Relaxed point defects in MgCd3S4 (P-43m)

Each is one defect in a periodic cell, named by the atoms that it adds and removes. Nearby atoms may have rearranged, and its site needn't be the most stable one. Unless it was free, the lattice is the bulk crystal's, which may come from another functional.

Mg in place of one S atom (Cd18Mg7S23, charge -1, atomic moments summing to 0.5 μB), relaxed in r2SCAN:
48
Lattice="-5.8221 -5.8221 5.8221 -5.8221 5.8221 5.8221 -5.8221 0 -11.6443" pbc="T T T"
Cd -8.822 -0.155 -8.594
S -7.276 1.394 -7.315
S -10.17 -1.614 -7.016
Mg -5.922 -0.056 -5.927
Cd -8.759 2.884 -5.928
Mg -11.642 -0.089 -5.79
Cd -9.456 -4 -5.663
S -4.499 1.38 -4.495
S -10.256 1.446 -4.432
S -7.294 -1.467 -4.342
Cd -11.84 -3.731 -3.777
Mg -8.815 -2.927 -3.001
Cd -2.991 -0.024 -3.027
Cd -14.54 0.002 -2.867
Cd -8.658 0.221 -2.93
Cd -11.688 2.911 -2.894
S -10.185 4.533 -1.589
S -10.076 -1.449 -1.518
S -7.221 -4.249 -1.406
S -4.349 -1.415 -1.383
S -13.067 1.433 -1.377
S -7.163 1.492 -1.372
Mg -11.619 -0.057 -0.13
Mg -0.207 0.082 -0.09
Cd -8.785 3.01 -0.115
Mg -5.788 0.005 0.014
Cd -8.723 -2.85 0.188
S -13.012 -1.485 1.306
S -10.196 1.403 1.312
S -1.466 -1.421 1.417
S -7.249 4.399 1.368
S -7.175 -1.371 1.492
S -4.382 1.371 1.458
Cd -14.597 0.172 2.486
Cd -11.62 -2.884 2.872
Cd -8.731 0.051 2.915
Cd -11.465 2.943 2.864
Cd -5.822 2.896 2.888
Cd -5.782 -2.905 3.016
S -7.438 -4.369 4.271
S -10.269 -1.353 4.386
S -7.206 1.396 4.422
S -4.505 4.433 4.417
Cd -8.781 -2.866 5.844
Mg -11.679 0.057 5.817
Cd -8.721 2.838 5.868
S -7.286 -1.412 7.27
S -10.269 1.406 7.273

Cd in place of one S atom (Cd19Mg6S23, charge +4), relaxed in r2SCAN:
48
Lattice="-5.8221 -5.8221 5.8221 -5.8221 5.8221 5.8221 -5.8221 0 -11.6443" pbc="T T T"
Cd -5.859 -0.02 -8.757
S -7.26 1.388 -7.256
Cd -8.387 -2.586 -6.143
Cd -8.861 3.039 -5.703
Mg -5.781 0.054 -5.617
S -10.156 1.331 -4.477
S -13.052 4.371 -4.411
S -7.204 -1.415 -4.347
Cd -2.925 0.081 -2.969
Cd -8.699 0.013 -2.886
Cd -11.599 2.605 -2.947
Cd -12.012 -2.41 -2.524
S -7.223 1.472 -1.483
S -4.351 -1.34 -1.444
S -13.072 1.338 -1.387
S -10.245 4.414 -1.438
S -7.154 -4.32 -1.347
S -10.171 -1.341 -1.349
Mg -5.847 0.013 -0.082
Cd -8.678 -2.855 0.039
Mg -11.559 0.072 0.082
Cd -8.545 2.79 0.161
S -4.431 1.457 1.276
S -10.186 -4.311 1.404
S -13.011 -1.426 1.371
S -7.211 -1.34 1.393
S -7.221 4.488 1.415
S -10.184 1.469 1.459
Cd -5.869 -2.886 2.827
Cd -3.236 0.012 2.83
Cd -5.811 2.888 2.787
Cd -11.549 -2.88 2.936
Cd -8.684 0.013 2.919
Cd -11.56 2.938 2.939
Cd -14.024 -0.352 3.318
S -7.243 -4.339 4.363
S -4.448 -1.471 4.411
S -10.219 -1.331 4.397
S -7.166 1.463 4.376
Mg -6.263 5.367 5.234
Cd -8.887 2.757 5.607
Cd -8.759 -2.872 5.745
Mg -5.83 0.004 5.783
Mg -11.574 0.043 5.869
S -7.252 -1.404 7.176
S -10.205 1.478 7.258
Cd -8.745 0.043 8.644
S -10.166 -1.456 10.116

Cd in place of one S atom (Cd19Mg6S23, charge -2), relaxed in r2SCAN:
48
Lattice="-5.8221 -5.8221 5.8221 -5.8221 5.8221 5.8221 -5.8221 0 -11.6443" pbc="T T T"
S -7.106 -1.247 -10.312
Cd -8.666 0.06 -8.785
S -7.402 1.377 -7.047
Cd -9.166 -3.369 -6.408
Mg -11.556 -5.394 -5.872
Mg -5.921 -0.121 -5.793
Cd -8.772 3.005 -5.712
S -7.404 -1.596 -4.51
S -4.411 1.304 -4.464
S -10.231 1.414 -4.396
Cd -9.829 -4.25 -4.01
Cd -12.062 -3.191 -3.159
Cd -8.794 -0.16 -2.964
Cd -2.907 -0.083 -2.981
Cd -11.518 3.065 -2.973
Cd -5.941 -2.904 -2.944
Cd -5.767 2.767 -2.917
Cd -14.518 0.076 -2.772
S -10.367 -1.503 -1.505
S -7.271 1.323 -1.465
S -12.8 1.448 -1.537
S -4.411 -1.424 -1.432
S -16.083 -1.339 -1.344
S -10.138 4.376 -1.3
Cd -8.855 -2.938 -0.117
Mg -11.603 -0.031 -0.008
Mg -5.835 -0.017 -0.02
Cd -8.707 2.798 0.031
S -7.363 -1.365 1.335
S -4.415 1.432 1.366
S -7.163 4.33 1.425
S -12.92 -1.497 1.465
S -10.251 1.399 1.472
Cd -5.908 -2.798 2.821
Cd -8.752 0.012 2.957
Cd -5.737 2.898 2.983
Cd -14.187 -0.023 3.199
S -4.497 -1.25 4.245
S -7.331 -4.339 4.261
S -10.269 -1.431 4.396
S -7.26 1.462 4.418
S -12.785 1.498 4.728
Cd -8.728 -2.888 5.791
Mg -5.836 0.039 5.828
Cd -8.667 3.013 5.865
Mg -11.462 -0.019 6.005
S -7.401 -1.261 7.18
S -10.132 1.529 7.343

Cd in place of one S atom (Cd19Mg6S23, charge -4), loosely relaxed in r2SCAN:
48
Lattice="-5.8221 -5.8221 5.8221 -5.8221 5.8221 5.8221 -5.8221 0 -11.6443" pbc="T T T"
Cd -8.662 -0.099 -8.749
S -7.362 1.271 -7.042
Mg -11.548 -5.745 -5.861
Mg -5.811 -0.131 -5.814
Cd -8.71 2.92 -5.756
Cd -9.462 -3.627 -5.48
S -4.369 1.368 -4.479
S -7.21 -1.492 -4.403
S -10.239 1.411 -4.382
Cd -10.926 -2.166 -3.531
Cd -11.447 -4.776 -3.315
Cd -2.924 -0.067 -2.971
Cd -8.602 0 -2.976
Cd -11.628 2.931 -2.868
Cd -5.906 -2.888 -2.827
Cd -14.587 0.168 -2.715
S -4.37 -1.453 -1.382
S -7.139 1.41 -1.394
S -10.122 4.357 -1.401
S -13.052 1.559 -1.332
S -10.114 -1.082 -1.212
Cd -8.794 -2.951 -0.187
Mg -5.784 -0.043 0.01
Cd -8.798 2.787 -0.013
Mg -11.725 0.126 0.092
S -7.263 -1.461 1.348
S -4.336 1.364 1.37
S -7.235 4.291 1.396
S -12.982 -1.465 1.462
S -10.247 1.421 1.567
Cd -14.623 0.375 2.499
Cd -11.549 -2.956 2.885
Cd -5.854 -2.875 2.946
Cd -8.737 -0.098 2.891
Cd -5.747 2.848 2.859
S -7.295 -4.461 4.32
S -4.442 -1.378 4.333
S -7.255 1.404 4.297
S -4.406 4.323 4.386
S -10.159 -1.508 4.456
S -12.987 1.337 4.481
Mg -5.803 0.052 5.738
Mg -11.63 -0.1 5.839
Cd -8.788 2.731 5.847
Cd -8.534 -2.944 5.936
S -7.271 4.256 7.115
S -7.416 -1.08 7.179
S -10.347 1.36 7.291

Cd in place of one S atom (Cd19Mg6S23, charge +3, atomic moments summing to 0.5 μB), relaxed in r2SCAN:
48
Lattice="-5.8221 -5.8221 5.8221 -5.8221 5.8221 5.8221 -5.8221 0 -11.6443" pbc="T T T"
S -7.204 -1.401 -10.153
Cd -5.514 0.309 -9.032
S -7.256 1.333 -7.253
Cd -8.422 -2.606 -6.115
Cd -8.791 2.942 -5.767
Mg -5.814 0.023 -5.669
S -10.192 1.357 -4.444
S -7.221 -1.424 -4.328
Cd -2.935 0.037 -2.968
Cd -8.722 0.021 -2.877
Cd -11.62 2.701 -2.923
Cd -11.886 -2.576 -2.652
S -7.237 1.464 -1.454
S -10.193 -1.368 -1.359
S -4.366 -1.364 -1.422
S -13.082 1.342 -1.391
S -10.304 4.411 -1.43
Mg -5.848 0.012 -0.055
Cd -8.699 -2.875 0.041
Mg -11.592 0.045 0.069
Cd -8.643 2.869 0.074
S -4.428 1.436 1.328
S -10.215 -4.347 1.403
S -13.038 -1.437 1.379
S -7.223 -1.364 1.403
S -10.191 1.454 1.435
S -7.229 4.461 1.398
Cd -5.855 -2.906 2.835
Cd -5.835 2.889 2.814
Cd -11.581 -2.892 2.935
Cd -8.694 0.019 2.92
Cd -3.133 0.012 2.871
Cd -11.561 2.914 2.944
Cd -14.185 -0.253 3.203
S -7.259 -4.361 4.356
S -4.462 -1.46 4.414
S -10.216 -1.36 4.393
S -7.195 1.459 4.399
S -13.004 1.479 4.46
Mg -6.152 5.479 5.386
Cd -8.798 2.854 5.721
Cd -8.764 -2.896 5.768
Mg -11.587 0.026 5.845
Mg -5.839 0.009 5.804
S -7.255 -1.419 7.192
S -10.2 1.458 7.243
Cd -8.754 0.013 8.669
S -10.179 -1.472 10.151

Cd in place of one S atom (Cd19Mg6S23, charge -1, atomic moments summing to 0.5 μB), relaxed in r2SCAN:
48
Lattice="-5.8221 -5.8221 5.8221 -5.8221 5.8221 5.8221 -5.8221 0 -11.6443" pbc="T T T"
S -7.022 -1.221 -10.373
Cd -8.594 0.091 -8.852
S -7.326 1.371 -7.083
Cd -9.343 -3.482 -6.608
Mg -11.579 -0.017 -5.845
Mg -6.005 -0.172 -5.705
Cd -8.748 2.956 -5.722
S -7.502 -1.656 -4.452
S -12.979 -1.47 -4.455
S -4.506 1.334 -4.434
S -10.223 1.401 -4.393
Cd -9.963 -4.213 -4.141
Cd -2.964 -0.062 -2.998
Cd -14.419 -0.048 -2.982
Cd -11.554 3.031 -2.986
Cd -5.961 -2.855 -2.873
Cd -8.762 -0.107 -2.927
Cd -5.808 2.885 -2.904
Cd -11.692 -2.886 -2.631
S -12.913 1.437 -1.57
S -4.406 -1.421 -1.408
S -7.26 1.381 -1.449
S -10.28 -1.269 -1.235
S -10.257 4.329 -1.24
Cd -8.845 -2.929 0.011
Mg -5.83 0.007 -0.033
Mg -11.732 0.121 0.128
Cd -8.723 2.8 0.057
S -4.372 1.422 1.325
S -7.331 -1.337 1.357
S -7.197 4.352 1.423
S -13.066 -1.4 1.522
S -10.27 1.462 1.55
Cd -5.879 -2.812 2.777
Cd -5.78 2.829 2.894
Cd -8.749 0.027 2.968
Cd -14.456 -0.027 3.27
S -7.299 -4.367 4.211
S -4.417 -1.254 4.168
S -10.229 -1.421 4.43
S -7.218 1.427 4.443
S -12.925 1.464 4.67
Cd -8.67 -2.91 5.775
Cd -8.63 3.018 5.84
Mg -11.521 -0.005 5.957
S -10.105 1.494 7.285
S -10.14 -1.476 10.119
Mg -11.482 0.184 11.309

One interstitial Mg atom (Cd36Mg13S48, charge +2), relaxed in r2SCAN:
97
Lattice="5.8221 11.6443 5.8221 5.8221 5.8221 -11.6443 -5.8221 11.6443 -5.8221" pbc="T T T"
Cd 2.902 17.449 -14.314
S 4.383 13.067 -13.066
S 1.374 15.989 -13.011
S 4.436 18.906 -13.021
S 4.421 24.716 -13.033
Cd 2.905 14.518 -11.593
Mg -0.014 17.441 -11.606
Mg 5.827 17.45 -11.618
Cd 2.895 20.374 -11.599
Mg 5.803 23.247 -11.641
S 4.435 10.204 -10.264
S 1.397 13.015 -10.2
S -1.448 16.033 -10.204
S 4.398 16.035 -10.227
S 1.405 18.854 -10.221
S 4.395 21.862 -10.214
S 7.194 24.656 -10.19
Cd 2.963 11.627 -8.752
Cd 0.05 14.597 -8.769
Cd 0.037 8.713 -8.745
Cd 5.784 8.771 -8.689
Cd 8.729 11.686 -8.714
Cd 5.823 14.547 -8.738
Cd 2.902 17.443 -8.73
Cd 8.696 17.454 -8.748
Cd 0.004 20.365 -8.731
Cd 5.809 20.355 -8.737
Cd 8.733 23.25 -8.716
Cd 2.896 23.274 -8.727
Cd 5.78 26.174 -8.719
S 4.437 7.193 -7.256
S 1.476 10.188 -7.269
S 7.264 10.211 -7.25
S 4.41 18.846 -7.25
S 10.191 18.89 -7.267
S -1.456 13.002 -7.188
S 4.428 13.035 -7.248
S 1.406 16.03 -7.211
S 7.233 16.035 -7.246
S 1.41 21.857 -7.234
S 7.227 21.855 -7.243
S 4.391 24.679 -7.222
Cd 2.915 20.344 -5.872
Cd 2.966 8.704 -5.832
Mg -2.909 11.633 -5.823
Mg 0.198 11.624 -5.826
Mg 5.83 11.618 -5.831
Cd 2.956 14.546 -5.839
Cd 8.685 14.53 -5.82
Cd -2.908 14.791 -5.823
Mg 11.453 17.448 -5.824
Mg 0.015 17.489 -5.818
Mg 5.829 17.451 -5.832
Cd 8.71 20.378 -5.828
Mg 5.829 23.272 -5.842
S -1.46 10.261 -4.453
S -4.362 13.001 -4.458
S 1.405 7.254 -4.439
S 4.422 10.207 -4.414
S 7.225 13.026 -4.408
S 1.462 13.071 -4.391
S 4.426 16.035 -4.418
S 10.184 16.009 -4.384
S -1.378 16.088 -4.363
S 1.438 18.889 -4.398
S 7.246 18.864 -4.421
S 4.44 21.816 -4.444
Cd 2.913 23.277 -3.149
Cd -0.054 20.325 -2.962
Cd 2.912 5.872 -2.926
Cd 0.053 8.685 -2.861
Cd 2.951 11.627 -2.911
Cd 0.032 14.546 -2.904
Cd 5.821 14.531 -2.92
Cd 2.915 17.421 -2.939
Cd 8.704 17.457 -2.904
S 1.382 4.445 -1.461
S 4.447 18.834 -1.457
S 4.406 7.237 -1.405
S 1.411 10.24 -1.425
S 4.405 13.054 -1.414
S 7.231 16.035 -1.423
S 1.423 16.052 -1.413
S 1.463 21.906 -1.37
Mg -0.005 5.849 -0.008
Cd 2.911 8.741 -0.002
Mg 5.808 11.627 -0.025
Cd 2.909 14.544 -0.004
Cd 8.732 14.56 -0.027
Mg 5.833 17.432 -0.001
Cd 2.909 20.123 -0.002
S 1.419 7.238 1.405
S 4.409 10.235 1.422
S 1.411 13.057 1.408
S 7.196 13.083 1.38
S 4.396 16.052 1.408
Cd 5.789 14.556 2.901

One interstitial Cd atom (Cd37Mg12S48, charge +2), relaxed in r2SCAN:
97
Lattice="5.8221 11.6443 5.8221 5.8221 5.8221 -11.6443 -5.8221 11.6443 -5.8221" pbc="T T T"
S 1.399 18.868 -16.052
Cd 2.92 17.444 -14.306
S 4.386 13.043 -13.052
S 1.375 15.989 -13.014
S 4.445 18.914 -13.018
S 4.405 24.7 -13.035
Mg 5.814 11.65 -11.63
Cd 2.918 14.527 -11.599
Mg 5.83 17.45 -11.615
Mg -0.012 17.451 -11.612
Cd 2.898 20.376 -11.596
Mg 5.801 23.252 -11.638
S 4.418 10.2 -10.246
S 1.408 13.021 -10.216
S -1.437 16.027 -10.221
S 4.404 16.035 -10.224
S 1.409 18.856 -10.221
S 4.396 21.865 -10.214
S 7.19 24.663 -10.187
Cd 0.083 14.617 -8.801
Cd 2.951 11.635 -8.742
Cd 8.714 11.662 -8.71
Cd 5.822 14.543 -8.732
Cd 2.916 17.454 -8.733
Cd 8.691 17.457 -8.749
Cd 0.004 20.364 -8.732
Cd 5.812 20.361 -8.738
Cd 8.729 23.25 -8.719
Cd 2.892 23.275 -8.731
Cd 5.775 26.174 -8.716
Cd 5.748 8.794 -8.649
S 1.469 10.186 -7.264
S 10.189 18.893 -7.271
S 4.418 7.196 -7.244
S 7.252 10.213 -7.23
S -1.397 13.042 -7.233
S 4.421 13.037 -7.241
S 1.422 16.03 -7.225
S 7.234 16.036 -7.248
S 4.415 18.856 -7.248
S 1.406 21.858 -7.236
S 7.224 21.857 -7.244
S 4.391 24.676 -7.224
Cd 2.911 20.348 -5.875
Cd 2.954 8.71 -5.818
Cd -2.912 11.612 -5.82
Mg 0.206 11.623 -5.813
Mg 5.822 11.628 -5.816
Cd 8.683 14.532 -5.82
Cd 2.955 14.551 -5.832
Cd -2.908 14.788 -5.822
Mg 11.442 17.449 -5.83
Mg 0.017 17.47 -5.836
Mg 5.828 17.451 -5.836
Cd 8.706 20.378 -5.83
Mg 5.83 23.275 -5.842
S 1.415 7.234 -4.427
S -1.39 10.207 -4.396
S 4.415 10.21 -4.405
S 7.224 13.035 -4.403
S 1.46 13.077 -4.383
S 4.426 16.042 -4.417
S 10.184 16.01 -4.386
S -1.376 16.083 -4.36
S 1.438 18.87 -4.416
S 7.247 18.861 -4.425
S 4.441 21.817 -4.444
Cd 2.893 23.265 -3.155
Cd -0.112 20.263 -3.02
Cd 2.927 5.843 -2.924
Cd 2.952 11.636 -2.904
Cd 5.819 14.539 -2.92
Cd 0.039 14.557 -2.893
Cd 2.917 17.422 -2.937
Cd 8.704 17.456 -2.905
Cd 5.863 20.355 -2.932
Cd 0.11 8.624 -2.799
S 1.377 4.437 -1.46
S 4.453 18.838 -1.461
S 4.406 7.23 -1.408
S 1.424 10.242 -1.414
S 4.405 13.063 -1.411
S 7.228 16.035 -1.423
S 1.423 16.062 -1.408
S 1.389 21.851 -1.425
Cd 2.912 8.723 0
Mg 5.804 11.628 -0.031
Cd 2.909 14.55 -0.002
Cd 8.729 14.556 -0.034
Mg 5.837 17.435 -0.002
Cd 2.91 20.119 -0.005
S 1.419 7.231 1.411
S 4.398 10.238 1.414
S 1.41 13.063 1.404
S 7.188 13.087 1.378
S 4.397 16.061 1.405
Cd 5.781 14.562 2.893

One Mg vacancy (Cd36Mg11S48, charge -2), relaxed in r2SCAN:
95
Lattice="5.8221 11.6443 5.8221 5.8221 5.8221 -11.6443 -5.8221 11.6443 -5.8221" pbc="T T T"
S 1.428 16.039 -13.075
Cd 2.911 14.551 -11.672
Mg 0.012 17.46 -11.679
Cd 2.922 20.378 -11.672
Mg 0.014 11.633 -11.65
S 4.41 10.213 -10.23
S 1.426 13.057 -10.232
S 4.416 16.036 -10.234
S -1.4 16.052 -10.248
S 1.424 18.878 -10.241
S 4.414 21.866 -10.233
Cd 5.885 8.663 -8.8
Cd 2.921 11.618 -8.75
Cd 5.778 26.248 -8.808
Cd -0.013 14.54 -8.737
Cd 5.849 14.553 -8.727
Cd 2.928 17.469 -8.741
Cd 0.012 20.378 -8.74
Cd 5.853 20.379 -8.735
Cd 2.927 23.306 -8.74
S 4.413 7.23 -7.25
S 1.423 16.05 -7.251
S 1.41 10.229 -7.238
S 7.229 10.226 -7.241
S -1.412 13.059 -7.245
S 4.407 13.053 -7.241
S 7.251 16.042 -7.246
S 4.421 18.879 -7.24
S 1.429 21.871 -7.244
S 7.254 21.865 -7.229
S 4.434 24.695 -7.241
Cd 2.921 8.714 -5.854
Cd 8.816 20.295 -5.893
Mg -0.022 11.637 -5.826
Mg 5.829 11.639 -5.827
Cd -2.969 14.486 -5.77
Cd 2.918 14.557 -5.823
Cd 8.807 14.604 -5.776
Mg 0.006 17.462 -5.825
Mg 5.855 17.46 -5.825
Cd 2.927 20.38 -5.806
Cd 2.915 26.183 -5.838
S -4.466 12.996 -4.474
S 10.296 16.095 -4.476
S 1.425 7.235 -4.412
S -1.416 10.219 -4.407
S 4.403 10.224 -4.413
S 1.416 13.056 -4.412
S 7.236 13.052 -4.421
S -1.408 16.048 -4.427
S 4.416 16.048 -4.408
S 1.414 18.876 -4.42
S 7.255 18.874 -4.415
S 4.423 21.881 -4.408
Cd -2.971 11.699 -2.984
Cd 8.811 17.393 -2.993
Cd 2.911 5.799 -2.917
Cd -0.015 8.728 -2.927
Cd 2.914 11.643 -2.91
Cd -0.015 14.556 -2.914
Cd 5.85 14.556 -2.909
Cd -2.898 17.454 -2.909
Cd 2.919 17.485 -2.91
Cd 5.834 20.356 -2.932
Cd 2.854 23.227 -2.856
Cd 0.06 20.431 -2.85
S 1.429 4.394 -1.43
S -1.401 7.216 -1.414
S 4.417 7.232 -1.428
S 1.421 10.213 -1.42
S -1.405 13.039 -1.418
S 4.416 13.054 -1.417
S 1.425 16.044 -1.425
S 7.253 16.059 -1.42
S -1.412 18.869 -1.426
S 4.422 18.877 -1.409
S 1.365 21.922 -1.365
Cd 2.853 20.429 -0.063
Mg 0.008 5.781 -0.006
Cd 2.928 8.729 0.013
Mg 0.009 11.637 -0.004
Mg 5.832 11.637 0.016
Cd 2.92 14.555 0.014
Mg 0.009 17.475 -0.006
Mg 5.833 17.459 -0.008
S 1.415 7.219 1.404
S 4.411 10.217 1.41
S 1.42 13.042 1.407
S 7.253 13.058 1.404
S 4.429 16.048 1.407
S 1.429 18.869 1.41
Cd 2.911 17.452 2.896
Cd 2.985 11.698 2.967
Cd 5.776 14.485 2.96
S 4.483 12.989 4.457

One Cd vacancy (Cd35Mg12S48, charge -2), relaxed in r2SCAN:
95
Lattice="5.8221 11.6443 5.8221 5.8221 5.8221 -11.6443 -5.8221 11.6443 -5.8221" pbc="T T T"
Mg 0.028 17.501 -17.417
S 1.296 18.934 -15.996
Cd 0.002 14.577 -14.553
Cd 2.815 17.552 -14.634
Cd 2.907 11.643 -14.532
S 1.429 16.044 -13.06
S 4.374 18.877 -13.06
S 4.385 24.68 -13.072
Mg -0.025 17.503 -11.694
Mg 5.79 17.476 -11.657
Cd 2.808 20.447 -11.747
Mg 0.018 11.64 -11.635
Mg 5.79 11.597 -11.605
Cd 2.905 14.541 -11.649
Cd -2.899 14.569 -11.643
Mg 5.802 23.287 -11.641
Cd 3.016 8.8 -11.539
S 4.529 10.173 -10.166
S 1.431 13.04 -10.211
S -1.394 16.048 -10.227
S 4.407 16.045 -10.222
S 1.424 18.878 -10.235
S 7.223 18.877 -10.232
S 4.393 21.854 -10.242
Cd 3.015 11.554 -8.795
Cd 3.011 5.906 -8.657
Cd 0.053 8.736 -8.723
Cd 8.624 11.552 -8.672
Cd -2.905 11.652 -8.705
Cd 0.005 14.536 -8.727
Cd 5.819 14.528 -8.732
Cd 2.906 17.478 -8.738
Cd 8.732 17.479 -8.719
Cd 5.821 20.394 -8.726
Cd 2.918 23.286 -8.749
S 4.527 7.29 -7.296
S 7.114 10.17 -7.301
S 1.445 10.235 -7.23
S -1.42 13.072 -7.214
S 4.401 13.061 -7.222
S 7.232 16.044 -7.237
S 1.41 16.061 -7.228
S 4.417 18.876 -7.223
S 10.224 18.876 -7.232
S 1.416 21.872 -7.237
S 7.251 21.855 -7.216
S 4.412 24.694 -7.234
Cd 3.011 8.66 -5.919
Mg 5.856 11.597 -5.864
Mg 0.012 5.824 -5.813
Cd -2.912 8.749 -5.814
Mg 0.008 11.633 -5.835
Cd 8.737 14.543 -5.815
Cd 2.912 14.552 -5.826
Mg -0.03 17.456 -5.813
Mg 5.85 17.475 -5.8
Cd 2.918 20.383 -5.814
Cd -3.015 14.483 -5.733
S 1.428 7.254 -4.424
S -1.422 10.247 -4.404
S 4.395 10.236 -4.408
S 1.397 13.073 -4.402
S 7.224 13.055 -4.402
S 10.217 16.041 -4.407
S -1.45 16.057 -4.414
S 4.405 16.061 -4.398
S 1.404 18.883 -4.411
S 7.266 18.878 -4.4
S 4.413 21.872 -4.39
Cd 0.003 2.913 -2.878
Cd 2.908 5.818 -2.929
Cd -0.003 8.737 -2.932
Cd 5.822 8.733 -2.946
Cd 2.906 11.641 -2.928
Cd -0.061 14.556 -2.916
Cd 5.838 14.568 -2.901
Cd 2.906 17.478 -2.901
Cd -0.025 20.368 -2.899
S 1.429 4.415 -1.421
S -1.401 7.237 -1.418
S 4.411 7.245 -1.425
S 1.404 10.241 -1.416
S 4.402 13.064 -1.411
S 1.4 16.05 -1.421
S 7.248 16.064 -1.415
S 4.413 18.887 -1.41
S 1.402 21.867 -1.42
Cd 2.898 8.728 -0.004
Mg 5.826 11.649 0.002
Cd 2.9 14.562 0.003
S 1.418 7.24 1.404
S 4.402 10.235 1.408
S 7.242 13.061 1.418
S 4.405 16.049 1.42
S 1.414 18.875 1.414
